Relaxed structures from a DFT study of gaseous Ir(OH)3; name: trihydroxoiridium

They can include metastable forms and fragments. An ion may have rearranged or come apart. Learned potentials proposed many of the starting structures.

The neutral form of Ir(OH)3 (3 H, 1 Ir and 3 O atoms, singlet), relaxed in ωB97X-D3(BJ):
7
pbc="F F F"
Ir 0.18 -0.339 -0.086
O 1.495 0.593 -0.965
H 1.324 1.545 -0.928
O 0.352 -0.694 1.706
H -0.032 0.021 2.235
O -1.313 -0.901 -0.995
H -2.006 -0.225 -0.968

The cation of Ir(OH)3 (3 H, 1 Ir and 3 O atoms, charge +1, doublet), relaxed in ωB97X-D3(BJ):
7
pbc="F F F"
Ir -0.04 0.092 0.054
O 1.12 1.068 -0.929
H 1.784 0.587 -1.455
O 0.365 -0.48 1.704
H 0.182 0.051 2.5
O -1.646 -0.235 -0.705
H -1.765 -1.083 -1.169

The anion of Ir(OH)3 (3 H, 1 Ir and 3 O atoms, charge -1, doublet), relaxed in ωB97X-D3(BJ):
7
pbc="F F F"
Ir -0.826 0.013 -0.091
O -1.061 -1.305 1.348
H -0.207 -1.369 1.791
O 1.105 0.142 0.272
H 1.491 -0.528 -0.304
O -0.705 1.359 -1.517
H 0.201 1.688 -1.499
